Relaxed surfaces of KMg9Sc9B30 (P31m)

Miller indices refer to the conventional cell with roughly a = 5.4 Å, c = 24.1 Å. A slab's termination, or an adsorbate's site, needn't be the most stable one. Unless it was free, the lattice is the bulk crystal's, which may come from another functional.

A (0001) slab (30 B, 1 K, 9 Mg and 9 Sc atoms), relaxed in r2SCAN+rVV10 with the first 33 atoms held:
49
Lattice="5.408 0 0 -2.704 4.6835 0 0 0 36.3559" pbc="T T F"
B 0 0 12.939
B 3.606 0 12.937
B 0.901 1.561 12.937
B 2.704 1.561 12.936
B -1.803 3.123 12.937
B 0 3.122 12.936
Sc 1.803 0 14.641
Sc -0.901 1.561 14.641
Sc 1.803 3.122 14.641
B 0 0 16.42
B 3.605 0 16.42
B 0.901 1.561 16.42
B 2.704 1.561 16.421
B -1.803 3.122 16.42
B 0 3.122 16.421
Sc 1.803 0 18.197
Sc -0.901 1.561 18.197
Sc 1.803 3.122 18.197
B 0 0 19.906
B 3.605 0 19.906
B 0.901 1.561 19.906
B 2.704 1.561 19.906
B -1.803 3.122 19.906
B 0 3.122 19.906
Mg 1.803 0 21.675
Mg -0.901 1.561 21.675
Mg 1.803 3.122 21.675
B 0 0 23.445
B 3.605 0 23.445
B 0.901 1.561 23.445
B 2.704 1.561 23.445
B -1.803 3.122 23.445
B 0 3.122 23.445
K 0 0 7.92
Mg 1.809 0 11.258
Mg -0.905 1.567 11.258
Mg 1.799 3.117 11.258
Sc 1.803 0 25.184
Sc -0.901 1.561 25.184
Sc 1.803 3.122 25.184
B 0 0 26.899
B 3.605 0 26.899
B 0.901 1.561 26.899
B 2.704 1.561 26.899
B -1.803 3.122 26.899
B 0 3.122 26.899
Mg 1.803 0 28.575
Mg -0.901 1.561 28.575
Mg 1.803 3.122 28.575

A (10-11) slab (90 B, 3 K, 27 Mg and 27 Sc atoms), relaxed in r2SCAN+rVV10 with the first 75 atoms held:
147
Lattice="5.408 0 0 2.704 24.7218 0 0 0 31.1014" pbc="T T F"
Sc 1.803 6.276 12.16
B 2.704 15.117 12.276
B 6.309 15.116 12.276
Mg 7.214 23.889 12.379
B 3.605 7.955 12.484
B 5.408 7.955 12.484
Mg 4.505 16.763 12.596
B 0.902 0.816 12.697
B 2.704 0.818 12.697
Mg 1.803 9.691 12.819
Sc 4.507 2.489 13.02
B 3.605 11.43 13.155
B 5.408 11.43 13.155
B 0.901 4.236 13.357
B 2.704 4.236 13.357
Sc 1.803 13.131 13.483
Sc 4.507 5.981 13.693
B 3.605 14.82 13.809
B 5.408 14.821 13.809
Mg 4.505 23.593 13.914
B 0.901 7.659 14.017
B 2.704 7.659 14.017
Mg 1.801 16.468 14.124
B 3.605 0.52 14.229
B 5.408 0.519 14.229
Mg 4.507 9.396 14.352
Sc 1.803 2.194 14.553
B 2.704 11.134 14.688
B 6.309 11.134 14.688
B 3.605 3.941 14.89
B 5.408 3.941 14.89
Sc 4.507 12.835 15.016
Sc 1.803 5.685 15.226
B 2.704 14.522 15.341
B 6.31 14.524 15.342
Mg 7.209 23.298 15.442
B 3.605 7.364 15.55
B 5.408 7.364 15.55
Mg 4.51 16.172 15.66
B 0.901 0.224 15.763
B 2.704 0.223 15.762
Mg 1.803 9.1 15.885
Sc 4.507 1.898 16.085
B 3.605 10.838 16.22
B 5.408 10.838 16.22
K 2.704 19.587 16.318
B 0.901 3.645 16.423
B 2.704 3.645 16.423
Sc 1.803 12.54 16.549
Sc 4.507 5.389 16.759
B 3.605 14.229 16.874
B 5.408 14.23 16.875
Mg 4.51 23.002 16.977
B 0.901 7.068 17.083
B 2.704 7.068 17.083
Mg 1.801 15.876 17.195
B 2.704 24.653 17.296
B 6.31 24.65 17.295
Mg 4.507 8.804 17.418
Sc 1.803 1.602 17.618
B 2.704 10.542 17.753
B 6.309 10.543 17.753
B 3.605 3.349 17.955
B 5.408 3.349 17.955
Sc 4.507 12.244 18.081
Sc 1.803 5.093 18.292
B 2.704 13.934 18.408
B 6.309 13.933 18.408
Mg 7.209 22.706 18.513
B 3.605 6.772 18.616
B 5.408 6.772 18.616
Mg 4.505 15.581 18.723
B 3.605 24.355 18.828
B 5.408 24.354 18.828
Mg 1.803 8.508 18.951
Mg 1.803 0.415 7.551
B 3.699 1.545 8.22
B 5.313 1.543 8.22
Sc 1.803 3.419 8.323
B 3.697 5.081 8.889
B 5.317 5.081 8.889
Sc 1.803 6.901 8.992
Mg 7.205 24.38 9.361
B 0.925 1.429 9.629
B 2.68 1.431 9.63
B 3.716 8.557 9.61
B 5.297 8.557 9.61
Mg 1.803 10.304 9.705
Sc 4.507 3.066 9.959
B 0.922 4.828 10.261
B 2.683 4.828 10.261
B 3.717 11.955 10.267
B 5.297 11.955 10.267
Sc 1.804 13.708 10.336
Sc 4.507 6.526 10.641
Mg 7.217 16.836 10.757
Mg 4.509 24.19 10.821
B 0.92 8.241 10.928
B 2.686 8.241 10.928
B 3.699 15.465 10.883
B 5.315 15.469 10.883
B 3.612 1.12 11.175
B 5.402 1.117 11.174
Mg 4.507 9.985 11.336
Sc 1.802 2.803 11.486
B 2.687 11.749 11.612
B 6.327 11.75 11.611
B 3.61 4.524 11.831
B 5.404 4.524 11.831
K 5.348 20.432 11.761
Sc 4.507 13.453 11.985
Sc 4.506 1.316 19.137
B 3.618 10.256 19.276
B 5.395 10.256 19.276
B 0.924 3.041 19.518
B 2.681 3.041 19.519
Sc 1.803 11.94 19.614
Sc 4.507 4.764 19.797
B 3.612 13.644 19.923
B 5.403 13.64 19.922
B 0.92 6.462 20.168
B 2.685 6.462 20.168
B 6.4 24.004 20.218
B 8.017 24.011 20.218
Mg 1.803 15.275 20.293
Mg 4.492 22.591 20.306
Mg 4.507 8.231 20.436
K 6.319 18.984 20.365
Sc 1.801 0.997 20.791
B 2.691 9.977 20.833
B 6.323 9.976 20.833
B 3.695 2.771 20.887
B 5.317 2.77 20.887
Sc 4.507 11.711 21.132
Sc 1.802 4.493 21.468
B 3.716 6.263 21.509
B 5.297 6.263 21.509
B 2.681 13.324 21.474
B 6.334 13.321 21.473
Mg 4.517 15.1 21.75
Mg 1.803 7.917 22.065
B 3.718 9.666 22.156
B 5.296 9.666 22.157
Sc 1.802 11.304 22.741
B 3.703 13.208 22.881
B 5.313 13.204 22.882
Mg 1.802 14.325 23.551

A (0001) slab (60 B, 2 K, 18 Mg and 18 Sc atoms), relaxed in r2SCAN+rVV10 with the first 84 atoms held:
98
Lattice="5.408 0 0 0 9.367 0 0 0 39.8342" pbc="T T F"
B 0 0 12.939
B 3.606 0 12.937
B 0.901 1.561 12.937
B 2.704 1.561 12.936
B 0 3.122 12.936
B 3.605 3.123 12.937
B 0.902 4.684 12.937
B 2.704 4.684 12.939
B 0 6.245 12.936
B 3.605 6.244 12.937
B 0.901 7.806 12.937
B 2.704 7.806 12.936
Sc 1.803 0 14.641
Sc 4.507 1.561 14.641
Sc 1.803 3.122 14.641
Sc 4.507 4.684 14.641
Sc 1.803 6.245 14.641
Sc 4.507 7.806 14.641
B 0 0 16.42
B 3.605 0 16.42
B 0.901 1.561 16.42
B 2.704 1.561 16.421
B 0 3.122 16.421
B 3.605 3.122 16.42
B 0.901 4.684 16.42
B 2.704 4.684 16.42
B 0 6.245 16.421
B 3.605 6.245 16.42
B 0.901 7.806 16.42
B 2.704 7.806 16.421
Sc 1.803 0 18.197
Sc 4.507 1.561 18.197
Sc 1.803 3.122 18.197
Sc 4.507 4.684 18.197
Sc 1.803 6.245 18.197
Sc 4.507 7.806 18.197
B 0 0 19.906
B 3.605 0 19.906
B 0.901 1.561 19.906
B 2.704 1.561 19.906
B 0 3.122 19.906
B 3.605 3.122 19.906
B 0.901 4.684 19.906
B 2.704 4.684 19.906
B 0 6.245 19.906
B 3.605 6.245 19.906
B 0.901 7.806 19.906
B 2.704 7.806 19.906
Mg 1.803 0 21.675
Mg 4.507 1.561 21.675
Mg 1.803 3.122 21.675
Mg 4.507 4.684 21.675
Mg 1.803 6.245 21.675
Mg 4.507 7.806 21.675
B 0 0 23.445
B 3.605 0 23.445
B 0.901 1.561 23.445
B 2.704 1.561 23.445
B 0 3.122 23.445
B 3.605 3.122 23.445
B 0.901 4.684 23.445
B 2.704 4.684 23.445
B 0 6.245 23.445
B 3.605 6.245 23.445
B 0.901 7.806 23.445
B 2.704 7.806 23.445
Sc 1.803 0 25.178
Sc 4.507 1.561 25.178
Sc 1.803 3.122 25.178
Sc 4.507 4.684 25.178
Sc 1.803 6.245 25.178
Sc 4.507 7.806 25.178
B 0 0 26.896
B 3.606 0 26.898
B 0.901 1.561 26.898
B 2.704 1.561 26.899
B 0 3.122 26.899
B 3.605 3.123 26.898
B 0.902 4.684 26.898
B 2.704 4.684 26.896
B 0 6.245 26.899
B 3.605 6.244 26.898
B 0.901 7.806 26.898
B 2.704 7.806 26.899
K 5.298 0 8.074
Mg 1.812 0 11.265
Mg 4.505 1.567 11.282
Mg 1.799 3.116 11.255
Mg 4.507 4.684 11.261
Mg 1.799 6.251 11.255
Mg 4.505 7.8 11.282
Mg 1.803 0 28.577
Mg 4.502 1.568 28.582
Mg 1.802 3.116 28.554
Mg 4.516 4.684 28.567
Mg 1.802 6.251 28.554
Mg 4.502 7.799 28.582
K 2.631 4.684 31.748

A (11-20) slab (120 B, 4 K, 36 Mg and 36 Sc atoms), relaxed in r2SCAN+rVV10 with the first 98 atoms held:
196
Lattice="9.367 0 0 0 24.2742 0 0 0 27.2775" pbc="T T F"
B 1.561 1.734 11.385
B 4.684 1.734 11.386
B 7.806 1.734 11.385
B 1.561 5.218 11.385
B 4.684 5.218 11.385
B 7.806 5.218 11.385
B 1.561 8.704 11.385
B 4.684 8.704 11.385
B 7.806 8.704 11.385
B 1.561 12.243 11.385
B 4.684 12.243 11.385
B 7.806 12.243 11.385
B 1.561 15.696 11.385
B 4.684 15.696 11.386
B 7.806 15.696 11.385
Mg 0 0.056 12.29
Mg 3.12 0.056 12.285
Mg 6.247 0.056 12.285
Sc 0 3.439 12.287
Sc 3.122 3.439 12.287
Sc 6.245 3.439 12.287
Sc 0 6.995 12.287
Sc 3.122 6.995 12.287
Sc 6.245 6.995 12.287
Mg 0 10.473 12.287
Mg 3.122 10.473 12.287
Mg 6.245 10.473 12.287
Sc 0 13.976 12.287
Sc 3.122 13.976 12.287
Sc 6.245 13.976 12.287
Mg 0 17.374 12.29
Mg 3.12 17.374 12.285
Mg 6.247 17.374 12.285
B 1.561 1.733 13.188
B 4.684 1.737 13.188
B 7.806 1.733 13.188
B 1.561 5.218 13.188
B 4.684 5.218 13.188
B 7.806 5.218 13.188
B 1.561 8.704 13.188
B 4.684 8.704 13.188
B 7.806 8.704 13.188
B 1.561 12.243 13.188
B 4.684 12.243 13.188
B 7.806 12.243 13.188
B 1.561 15.697 13.188
B 4.684 15.693 13.188
B 7.806 15.697 13.188
K 4.684 20.852 13.188
B 0 1.734 14.09
B 3.123 1.734 14.089
B 6.244 1.734 14.089
B 0 5.218 14.089
B 3.122 5.218 14.089
B 6.245 5.218 14.089
B 0 8.704 14.089
B 3.122 8.704 14.089
B 6.245 8.704 14.089
B 0 12.243 14.089
B 3.122 12.243 14.089
B 6.245 12.243 14.089
B 0 15.696 14.09
B 3.123 15.696 14.089
B 6.244 15.696 14.089
Mg 1.564 0.056 14.989
Mg 4.684 0.056 14.994
Mg 7.803 0.056 14.989
Sc 1.561 3.439 14.991
Sc 4.684 3.439 14.991
Sc 7.806 3.439 14.991
Sc 1.561 6.995 14.991
Sc 4.684 6.995 14.991
Sc 7.806 6.995 14.991
Mg 1.561 10.473 14.991
Mg 4.684 10.473 14.991
Mg 7.806 10.473 14.991
Sc 1.561 13.976 14.991
Sc 4.684 13.976 14.991
Sc 7.806 13.976 14.991
Mg 1.564 17.374 14.989
Mg 4.684 17.374 14.994
Mg 7.803 17.374 14.989
B 0 1.737 15.892
B 3.122 1.733 15.892
B 6.245 1.733 15.892
B 0 5.218 15.892
B 3.122 5.218 15.892
B 6.245 5.218 15.892
B 0 8.704 15.892
B 3.122 8.704 15.892
B 6.245 8.704 15.892
B 0 12.243 15.892
B 3.122 12.243 15.892
B 6.245 12.243 15.892
B 0 15.693 15.892
B 3.122 15.697 15.892
B 6.245 15.697 15.892
K 0 20.852 15.892
B 1.561 1.537 8.208
B 4.684 1.515 8.218
B 7.806 1.537 8.208
B 1.561 12.034 8.194
B 4.684 12.036 8.194
B 7.806 12.034 8.194
B 1.561 16.062 8.229
B 4.684 16.086 8.243
B 7.806 16.062 8.229
B 0 1.595 8.623
B 3.122 1.577 8.63
B 6.245 1.577 8.63
B 0 12.08 8.621
B 3.122 12.082 8.621
B 6.245 12.082 8.621
B 0 15.976 8.644
B 3.121 15.995 8.652
B 6.246 15.995 8.652
Sc 4.684 14.019 9.548
Sc 1.561 3.532 9.595
Sc 4.684 3.528 9.593
Sc 7.806 3.532 9.595
Sc 1.561 6.995 9.625
Sc 4.684 6.994 9.625
Sc 7.806 6.995 9.625
Mg 1.561 10.25 9.594
Mg 7.806 10.25 9.594
Mg 4.684 10.251 9.594
Sc 1.562 14.014 9.552
Sc 7.805 14.014 9.552
Mg 1.551 24.102 9.739
Mg 7.816 24.102 9.739
Mg 1.553 17.713 9.789
Mg 4.684 17.747 9.806
Mg 7.814 17.713 9.789
Mg 4.684 24.078 9.758
B 3.122 1.74 10.505
B 6.245 1.74 10.505
B 0 1.75 10.503
B 0 5.227 10.523
B 3.123 5.226 10.522
B 6.244 5.226 10.522
B 0 8.619 10.527
B 3.122 8.619 10.527
B 6.245 8.619 10.527
B 0 12.232 10.512
B 3.123 12.233 10.511
B 6.244 12.233 10.511
B 0 15.729 10.518
B 3.123 15.738 10.52
B 6.244 15.738 10.52
K 0 20.878 11.437
B 1.56 1.734 16.739
B 4.684 1.737 16.737
B 7.807 1.734 16.739
B 1.561 12.33 16.739
B 4.684 12.329 16.739
B 7.806 12.33 16.739
B 4.684 15.645 16.749
B 1.561 5.192 16.793
B 4.684 5.193 16.792
B 7.806 5.192 16.793
B 1.561 8.738 16.767
B 4.684 8.738 16.767
B 7.806 8.738 16.767
B 1.56 15.651 16.75
B 7.807 15.651 16.75
Mg 0 0.106 17.699
Mg 3.118 0.108 17.701
Mg 6.249 0.108 17.701
Sc 0 3.317 17.687
Sc 3.122 3.317 17.686
Sc 6.245 3.317 17.686
Sc 0 6.993 17.698
Sc 3.122 6.992 17.698
Sc 6.245 6.992 17.698
Mg 0 10.708 17.674
Mg 3.122 10.707 17.674
Mg 6.245 10.707 17.674
Sc 0 13.958 17.658
Sc 3.123 13.956 17.658
Sc 6.244 13.956 17.658
K 4.684 20.808 17.709
Mg 0 17.246 17.751
Mg 3.12 17.233 17.762
Mg 6.247 17.233 17.762
B 1.561 5.148 18.696
B 4.684 5.148 18.696
B 7.806 5.148 18.696
B 1.561 8.908 18.657
B 4.684 8.908 18.657
B 7.806 8.908 18.657
B 0 8.945 19.093
B 3.122 8.944 19.093
B 6.245 8.944 19.093
B 0 5.141 19.161
B 3.122 5.141 19.161
B 6.245 5.141 19.161

A (10-11) slab (90 B, 3 K, 27 Mg and 27 Sc atoms), relaxed in r2SCAN+rVV10 with the first 76 atoms held:
147
Lattice="5.408 0 0 2.704 24.7218 0 0 0 31.1094" pbc="T T F"
Sc 1.803 5.685 12.163
B 2.704 14.522 12.278
B 6.31 14.524 12.279
Mg 7.209 23.298 12.379
B 3.605 7.364 12.487
B 5.408 7.364 12.487
Mg 4.51 16.172 12.596
B 0.901 0.224 12.7
B 2.704 0.223 12.699
Mg 1.803 9.1 12.822
Sc 4.507 1.898 13.022
B 3.605 10.838 13.157
B 5.408 10.838 13.157
K 2.704 19.587 13.255
B 0.901 3.645 13.36
B 2.704 3.645 13.359
Sc 1.803 12.54 13.486
Sc 4.507 5.389 13.696
B 3.605 14.229 13.811
B 5.408 14.23 13.812
Mg 4.51 23.002 13.914
B 0.901 7.068 14.02
B 2.704 7.068 14.02
Mg 1.801 15.876 14.132
B 2.704 24.653 14.233
B 6.31 24.65 14.232
Mg 4.507 8.804 14.355
Sc 1.803 1.602 14.555
B 2.704 10.542 14.69
B 6.309 10.543 14.69
B 3.605 3.349 14.892
B 5.408 3.349 14.892
Sc 4.507 12.244 15.018
Sc 1.803 5.093 15.229
B 2.704 13.934 15.345
B 6.309 13.933 15.345
Mg 7.209 22.706 15.45
B 3.605 6.772 15.553
B 5.408 6.772 15.553
Mg 4.505 15.581 15.66
B 3.605 24.355 15.765
B 5.408 24.354 15.765
Mg 1.803 8.508 15.888
Sc 4.507 1.306 16.088
B 3.605 10.247 16.223
B 5.408 10.247 16.223
B 0.901 3.053 16.425
B 2.704 3.053 16.425
Sc 1.803 11.948 16.551
Sc 4.507 4.798 16.762
B 3.606 13.637 16.877
B 5.408 13.635 16.877
Mg 4.505 22.411 16.977
B 0.901 6.476 17.086
B 2.704 6.476 17.086
Mg 1.806 15.285 17.195
B 2.704 24.058 17.298
B 6.309 24.059 17.299
Mg 4.507 8.213 17.421
Sc 1.803 1.011 17.621
B 2.704 9.951 17.756
B 6.309 9.951 17.756
K 5.408 18.7 17.854
B 3.605 2.758 17.958
B 5.408 2.758 17.958
Sc 4.507 11.652 18.085
Sc 1.803 4.502 18.295
B 2.704 13.342 18.41
B 6.309 13.342 18.41
Mg 7.214 22.115 18.513
B 3.605 6.181 18.619
B 5.408 6.181 18.619
Mg 4.505 14.988 18.731
B 3.606 23.763 18.831
B 5.408 23.766 18.832
Mg 1.803 7.917 18.954
Mg 4.506 24.552 7.55
B 3.699 0.961 8.219
B 5.313 0.961 8.219
Sc 1.803 2.828 8.325
B 3.697 4.49 8.893
B 5.316 4.49 8.893
Sc 1.803 6.31 8.995
Mg 7.211 23.801 9.355
B 0.925 0.84 9.632
B 2.68 0.839 9.631
B 3.716 7.964 9.612
B 5.297 7.964 9.612
Mg 1.802 9.71 9.708
Sc 4.506 2.474 9.964
B 0.922 4.237 10.264
B 2.683 4.237 10.264
B 3.717 11.361 10.27
B 5.296 11.361 10.27
Sc 1.803 13.109 10.336
Sc 4.507 5.934 10.646
Mg 1.804 16.206 10.724
Mg 4.502 23.588 10.826
B 2.685 7.65 10.93
B 0.92 7.65 10.93
B 3.699 14.872 10.882
B 5.316 14.872 10.881
B 3.61 0.525 11.176
B 5.403 0.527 11.177
Mg 4.507 9.392 11.339
Sc 1.803 2.209 11.489
B 2.687 11.157 11.615
B 6.326 11.157 11.615
B 3.609 3.933 11.834
B 5.404 3.933 11.835
Sc 4.507 12.862 11.988
Sc 4.507 0.729 19.138
B 3.618 9.667 19.28
B 5.395 9.667 19.28
B 0.925 2.449 19.522
B 2.681 2.449 19.521
Sc 1.802 11.35 19.618
Sc 4.507 4.174 19.8
B 3.61 13.06 19.926
B 5.402 13.06 19.926
B 0.92 5.872 20.172
B 2.685 5.872 20.172
B 2.611 23.418 20.218
B 6.407 23.422 20.218
Mg 1.8 14.705 20.293
Mg 4.517 21.955 20.308
Mg 4.507 7.643 20.441
Sc 1.804 0.402 20.792
B 2.69 9.389 20.838
B 6.323 9.389 20.838
B 3.696 2.18 20.891
B 5.318 2.18 20.891
Sc 4.507 11.124 21.135
K 2.458 18.444 21.357
Sc 1.803 3.902 21.471
B 3.716 5.673 21.513
B 5.297 5.673 21.513
B 2.68 12.74 21.474
B 6.333 12.743 21.475
Mg 4.502 14.529 21.766
Mg 1.802 7.33 22.067
B 3.717 9.081 22.161
B 5.296 9.081 22.161
Sc 1.803 10.727 22.745
B 3.701 12.622 22.881
B 5.311 12.625 22.881
Mg 1.804 13.782 23.524

A (10-10) slab (150 B, 5 K, 45 Mg and 45 Sc atoms), relaxed in r2SCAN+rVV10:
245
Lattice="5.408 0 0 0 24.2742 0 0 0 37.422" pbc="T T F"
Mg 1.815 0.312 7.544
Mg 1.815 17.101 7.554
Sc 1.814 3.46 7.66
Sc 1.814 7.013 7.67
Mg 1.814 10.486 7.746
Sc 1.814 13.933 7.714
B 3.713 1.629 7.919
B 5.324 1.629 7.919
B 3.708 5.209 7.911
B 5.328 5.209 7.911
B 3.714 15.8 7.943
B 5.323 15.801 7.942
B 3.727 8.757 7.976
B 5.31 8.757 7.976
B 3.727 12.212 7.993
B 5.309 12.212 7.993
B 0.936 1.774 9.32
B 2.693 1.775 9.32
Sc 4.518 3.437 9.349
B 0.933 5.214 9.307
B 2.695 5.214 9.307
B 0.93 8.692 9.329
B 2.698 8.692 9.329
B 0.937 15.664 9.344
B 2.692 15.663 9.344
Sc 4.518 6.954 9.369
Mg 4.518 10.478 9.412
B 0.927 12.266 9.354
B 2.701 12.266 9.354
Sc 4.518 14.02 9.39
Mg 4.519 17.481 9.372
Mg 4.519 24.23 9.357
K 1.945 20.857 9.692
Mg 1.813 0.08 10.851
B 0.004 1.743 10.901
B 3.624 1.742 10.901
Sc 1.814 3.46 10.891
B 0.01 5.209 10.911
B 3.618 5.209 10.911
Sc 1.814 6.984 10.886
B 3.629 8.694 10.92
B 5.407 8.694 10.92
Mg 1.814 10.472 10.927
B 3.628 12.253 10.935
B 5.407 12.253 10.935
Sc 1.814 13.969 10.921
B 0.005 15.703 10.929
B 3.622 15.703 10.929
Mg 1.812 17.364 10.868
Mg 4.519 0.044 12.441
B 0.917 1.723 12.452
B 2.711 1.721 12.452
Sc 4.518 3.438 12.466
B 0.919 5.212 12.465
B 2.709 5.212 12.465
Sc 4.518 6.98 12.468
B 0.917 8.699 12.467
B 2.711 8.699 12.467
Mg 4.518 10.472 12.48
B 0.914 12.246 12.481
B 2.713 12.246 12.481
Sc 4.518 13.987 12.491
B 0.915 15.718 12.474
B 2.712 15.72 12.473
Mg 4.519 17.397 12.464
Mg 1.815 0.03 14.015
B 0.01 1.726 14.02
B 3.618 1.724 14.02
Sc 1.814 3.427 14.025
B 0.011 5.211 14.025
B 3.617 5.211 14.025
Sc 1.814 6.986 14.029
B 0.013 8.699 14.026
B 3.615 8.699 14.026
Mg 1.814 10.471 14.038
B 0.012 12.246 14.036
B 3.615 12.246 14.036
Sc 1.814 13.988 14.033
B 0.011 15.709 14.038
B 3.617 15.711 14.038
Mg 1.815 17.409 14.035
K 4.98 20.855 14.217
Mg 4.515 0.06 15.591
B 0.913 1.723 15.582
B 2.715 1.723 15.582
Sc 4.518 3.434 15.586
B 0.911 5.211 15.588
B 2.717 5.211 15.588
Sc 4.518 6.991 15.586
B 0.912 8.7 15.587
B 2.716 8.7 15.587
Mg 4.518 10.472 15.594
B 0.913 12.244 15.593
B 2.715 12.244 15.593
Sc 4.518 13.976 15.595
B 0.913 15.707 15.594
B 2.714 15.707 15.594
Mg 4.515 17.372 15.603
Mg 1.812 0.049 17.142
B 0.01 1.726 17.149
B 3.618 1.727 17.149
Sc 1.814 3.433 17.147
B 0.012 5.212 17.148
B 3.616 5.212 17.148
Sc 1.814 6.988 17.147
B 0.013 8.701 17.151
B 3.616 8.701 17.151
Mg 1.814 10.472 17.152
B 0.014 12.243 17.152
B 3.614 12.243 17.152
Sc 1.814 13.976 17.157
B 0.012 15.7 17.153
B 3.615 15.699 17.153
Mg 1.812 17.38 17.152
Mg 4.52 0.036 18.711
B 0.912 1.725 18.711
B 2.715 1.726 18.711
Sc 4.518 3.434 18.711
B 0.913 5.211 18.711
B 2.715 5.211 18.711
Sc 4.518 6.989 18.711
B 0.91 8.701 18.711
B 2.718 8.701 18.711
Mg 4.518 10.472 18.711
B 0.908 12.243 18.711
B 2.72 12.243 18.711
Sc 4.518 13.975 18.711
B 0.909 15.699 18.711
B 2.718 15.697 18.711
Mg 4.52 17.392 18.711
K 2.367 20.849 18.711
Mg 1.812 0.049 20.28
B 0.01 1.726 20.273
B 3.618 1.727 20.273
Sc 1.814 3.433 20.275
B 0.012 5.212 20.274
B 3.616 5.212 20.274
Sc 1.814 6.988 20.275
B 0.013 8.701 20.271
B 3.616 8.701 20.271
Mg 1.814 10.472 20.27
B 0.014 12.243 20.27
B 3.614 12.243 20.27
Sc 1.814 13.976 20.265
B 0.012 15.7 20.269
B 3.615 15.699 20.269
Mg 1.812 17.38 20.27
Mg 4.515 0.06 21.831
B 0.913 1.723 21.84
B 2.715 1.723 21.84
Sc 4.518 3.434 21.836
B 0.911 5.211 21.834
B 2.717 5.211 21.834
Sc 4.518 6.991 21.836
B 0.912 8.7 21.835
B 2.716 8.7 21.835
Mg 4.518 10.472 21.828
B 0.913 12.244 21.829
B 2.715 12.244 21.829
Sc 4.518 13.976 21.827
B 0.913 15.707 21.828
B 2.714 15.707 21.828
Mg 4.515 17.372 21.819
K 4.98 20.855 23.205
Mg 1.815 0.03 23.407
B 0.01 1.726 23.402
B 3.618 1.724 23.402
Sc 1.814 3.427 23.397
B 0.011 5.211 23.397
B 3.617 5.211 23.397
Sc 1.814 6.986 23.393
B 0.013 8.699 23.396
B 3.615 8.699 23.396
Mg 1.814 10.471 23.384
B 0.012 12.246 23.386
B 3.615 12.246 23.385
Sc 1.814 13.988 23.389
B 0.011 15.709 23.384
B 3.617 15.711 23.384
Mg 1.815 17.409 23.387
Mg 4.518 10.472 24.942
B 0.914 12.246 24.941
B 2.713 12.246 24.941
Sc 4.518 13.987 24.931
B 0.915 15.718 24.948
B 2.712 15.72 24.949
Mg 4.519 0.044 24.981
B 0.917 1.723 24.97
B 2.711 1.721 24.97
Sc 4.518 3.438 24.956
B 0.919 5.212 24.957
B 2.709 5.212 24.957
Sc 4.518 6.98 24.954
B 0.917 8.699 24.955
B 2.711 8.699 24.955
Mg 4.519 17.397 24.958
B 0.004 1.743 26.521
B 3.624 1.742 26.521
Sc 1.814 3.46 26.531
B 0.01 5.209 26.511
B 3.618 5.209 26.511
Sc 1.814 6.984 26.536
B 3.629 8.694 26.502
B 5.407 8.694 26.502
Mg 1.814 10.472 26.495
B 3.628 12.253 26.487
B 5.407 12.253 26.487
Sc 1.814 13.969 26.501
B 0.005 15.703 26.493
B 3.622 15.703 26.493
Mg 1.813 0.08 26.571
Mg 1.812 17.364 26.554
K 1.945 20.857 27.73
Mg 4.518 10.478 28.01
Sc 4.518 14.02 28.032
B 0.936 1.774 28.102
B 2.693 1.775 28.102
Sc 4.518 3.437 28.073
B 0.933 5.214 28.115
B 2.695 5.214 28.115
Sc 4.518 6.954 28.053
B 0.93 8.692 28.093
B 2.698 8.692 28.093
B 0.927 12.266 28.068
B 2.701 12.266 28.068
B 0.937 15.664 28.078
B 2.692 15.663 28.078
Mg 4.519 17.481 28.05
Mg 4.519 24.23 28.065
B 3.727 8.757 29.446
B 5.31 8.757 29.446
B 3.727 12.212 29.429
B 5.309 12.212 29.429
B 3.713 1.629 29.503
B 5.324 1.629 29.503
B 3.708 5.209 29.511
B 5.328 5.209 29.511
B 3.714 15.8 29.479
B 5.323 15.801 29.48
Mg 1.814 10.486 29.676
Sc 1.814 13.933 29.708
Sc 1.814 3.46 29.762
Sc 1.814 7.013 29.752
Mg 1.815 0.312 29.878
Mg 1.815 17.101 29.868
